Relaxed structures: Fm-3m CaF2(111) on Fm-3m KBr(100)

5 cells of CaF2(111) on 3 of KBr(100), with [1-21] along [001]; the film is strained by +2.3% and −1.5% in the plane and −0.3% along its normal. The learned potential PET-MAD placed the film on the substrate, for up to three pairs of terminations. DFT then relaxed up to 6 Å on each side of the interface, with the rest of the substrate held and the rest of the film rigid, and the same atoms of each slab alone.

The interface (18 Br, 30 Ca, 60 F and 18 K atoms), relaxed in r2SCAN+rVV10:
126
Lattice="4.6282 4.6282 0 -9.2563 4.6282 0 0 0 50.4" pbc="T T F"
K -2.313 2.314 7.138
Br -4.628 4.626 7.122
Br 0 4.626 7.122
K -6.941 6.942 7.138
K -2.313 6.942 7.138
Br -4.628 9.254 7.122
Br -2.319 2.313 10.403
Br 2.309 2.313 10.403
K -9.245 4.636 10.392
K -4.617 4.636 10.392
K 0.012 4.636 10.392
Br -2.319 6.941 10.403
Br 0 0 13.673
K -2.314 2.314 13.673
K 2.314 2.314 13.673
Br -4.628 4.628 13.673
Br 0 4.628 13.673
K -2.314 6.942 13.673
K 0 0 16.945
Br -2.314 2.314 16.945
Br 2.314 2.314 16.945
K -4.628 4.628 16.945
K 0 4.628 16.945
Br -2.314 6.942 16.945
K -2.284 2.348 20.216
K 2.289 2.292 20.197
Br 4.602 4.605 20.225
Br -4.6 4.653 20.221
Br 0.028 4.665 20.214
K -2.289 6.97 20.216
Br 2.217 2.233 23.424
Br -2.25 2.44 23.502
K 4.54 4.547 23.466
K -4.546 4.696 23.472
K 0.077 4.731 23.46
Br -2.205 6.992 23.498
F -3.26 5.093 26.001
F 0.524 5.926 25.991
F -0.257 2.335 26.145
F -6.837 4.311 26.148
F -5.774 8.032 26.121
Ca -2.515 2.929 26.744
Ca -1.63 6.674 26.75
Ca 1.235 3.889 26.9
Ca -5.29 5.797 26.915
Ca -8.93 4.881 26.989
F -4.667 3.538 27.59
F -1.018 4.516 27.586
F 2.735 5.477 27.661
F -7.373 6.442 27.718
F -3.703 7.301 27.668
F -2.539 2.955 29.162
F 1.157 3.903 29.201
F -8.994 4.822 29.242
F -5.281 5.716 29.207
F -1.601 6.646 29.163
Ca -4.675 3.555 29.939
Ca -1.001 4.508 29.937
Ca 2.708 5.455 29.98
Ca -7.446 6.37 30.013
Ca -3.73 7.267 29.984
F -5.905 7.91 30.748
F -0.361 2.361 30.752
F -6.825 4.198 30.752
F -3.131 5.118 30.751
F 0.561 6.054 30.751
F -4.707 3.553 32.31
F -1.004 4.479 32.31
F 2.698 5.405 32.31
F -7.484 6.33 32.31
F -3.781 7.256 32.31
Ca -0.378 2.328 33.09
Ca -6.857 4.179 33.09
Ca -3.155 5.105 33.09
Ca 0.548 6.03 33.09
Ca -5.931 7.882 33.09
F -2.528 2.953 33.87
F 1.174 3.878 33.87
F -9.008 4.804 33.87
F -5.305 5.73 33.87
F -1.603 6.655 33.87
F -0.387 2.319 35.435
F -6.867 4.17 35.435
F -3.164 5.096 35.435
F 0.538 6.021 35.435
F -5.941 7.873 35.435
Ca -2.537 2.945 36.215
Ca 1.165 3.871 36.215
Ca -9.017 4.796 36.215
Ca -5.314 5.722 36.215
Ca -1.612 6.648 36.215
F -4.688 3.57 36.995
F -0.986 4.496 36.995
F 2.717 5.421 36.995
F -7.465 6.347 36.995
F -3.762 7.272 36.995
F -2.563 2.917 38.563
F 1.139 3.843 38.563
F -9.043 4.769 38.563
F -5.34 5.694 38.563
F -1.638 6.62 38.563
Ca -4.72 3.541 39.347
Ca -1.018 4.467 39.347
Ca 2.685 5.392 39.347
Ca -7.497 6.318 39.347
Ca -3.795 7.244 39.347
F -0.391 2.311 40.127
F -6.871 4.162 40.127
F -3.168 5.088 40.127
F 0.534 6.013 40.127
F -5.945 7.864 40.127
F -4.739 3.516 41.669
F -1.036 4.441 41.669
F 2.666 5.367 41.669
F -7.516 6.293 41.669
F -3.813 7.218 41.669
Ca -0.413 2.287 42.454
Ca -6.892 4.139 42.454
Ca -3.189 5.064 42.454
Ca 0.513 5.99 42.454
Ca -5.966 7.841 42.454
F -2.574 2.902 43.26
F 1.128 3.828 43.26
F -9.054 4.753 43.26
F -5.351 5.679 43.26
F -1.649 6.605 43.26

The strained slab of Fm-3m CaF2(111) alone (30 Ca and 60 F atoms), relaxed in r2SCAN+rVV10:
90
Lattice="4.6282 4.6282 0 -9.2563 4.6282 0 0 0 30.24" pbc="T T F"
F -0.33 2.377 6.54
F -6.81 4.229 6.539
F -3.108 5.154 6.539
F 0.596 6.079 6.538
F -5.883 7.932 6.539
Ca -2.495 2.991 7.329
Ca 1.208 3.917 7.329
Ca -8.973 4.843 7.329
Ca -5.271 5.768 7.329
Ca -1.569 6.693 7.329
F -4.646 3.615 8.112
F -0.944 4.541 8.112
F 2.758 5.468 8.112
F -7.423 6.393 8.112
F -3.72 7.317 8.112
F -2.519 2.967 9.652
F 1.183 3.893 9.652
F -8.998 4.818 9.651
F -5.295 5.744 9.652
F -1.593 6.669 9.652
Ca -4.674 3.589 10.437
Ca -0.971 4.515 10.437
Ca 2.731 5.441 10.437
Ca -7.451 6.366 10.437
Ca -3.748 7.292 10.437
F -0.349 2.36 11.213
F -6.829 4.212 11.213
F -3.126 5.137 11.213
F 0.577 6.063 11.213
F -5.903 7.914 11.213
F -4.704 3.562 12.778
F -1.001 4.488 12.778
F 2.701 5.413 12.778
F -7.48 6.339 12.778
F -3.778 7.264 12.778
Ca -0.374 2.337 13.558
Ca -6.854 4.188 13.558
Ca -3.151 5.114 13.558
Ca 0.551 6.039 13.558
Ca -5.928 7.891 13.558
F -2.525 2.962 14.338
F 1.178 3.887 14.338
F -9.004 4.813 14.338
F -5.302 5.739 14.338
F -1.599 6.664 14.338
F -0.384 2.328 15.903
F -6.863 4.179 15.903
F -3.161 5.105 15.903
F 0.542 6.03 15.903
F -5.938 7.882 15.903
Ca -2.534 2.954 16.683
Ca 1.168 3.88 16.683
Ca -9.013 4.805 16.683
Ca -5.311 5.731 16.683
Ca -1.608 6.656 16.683
F -4.685 3.579 17.463
F -0.982 4.504 17.463
F 2.72 5.43 17.463
F -7.462 6.356 17.463
F -3.759 7.281 17.463
F -2.56 2.926 19.031
F 1.143 3.852 19.031
F -9.039 4.777 19.031
F -5.337 5.703 19.031
F -1.634 6.629 19.031
Ca -4.717 3.55 19.815
Ca -1.014 4.476 19.815
Ca 2.688 5.401 19.815
Ca -7.494 6.327 19.815
Ca -3.791 7.253 19.815
F -0.388 2.32 20.594
F -6.867 4.171 20.594
F -3.165 5.096 20.594
F 0.538 6.022 20.594
F -5.942 7.873 20.594
F -4.735 3.525 22.136
F -1.032 4.45 22.136
F 2.67 5.376 22.136
F -7.512 6.301 22.136
F -3.809 7.227 22.136
Ca -0.409 2.296 22.922
Ca -6.888 4.147 22.922
Ca -3.186 5.073 22.922
Ca 0.517 5.999 22.922
Ca -5.963 7.85 22.922
F -2.571 2.911 23.727
F 1.132 3.837 23.727
F -9.05 4.762 23.727
F -5.348 5.688 23.727
F -1.645 6.614 23.727
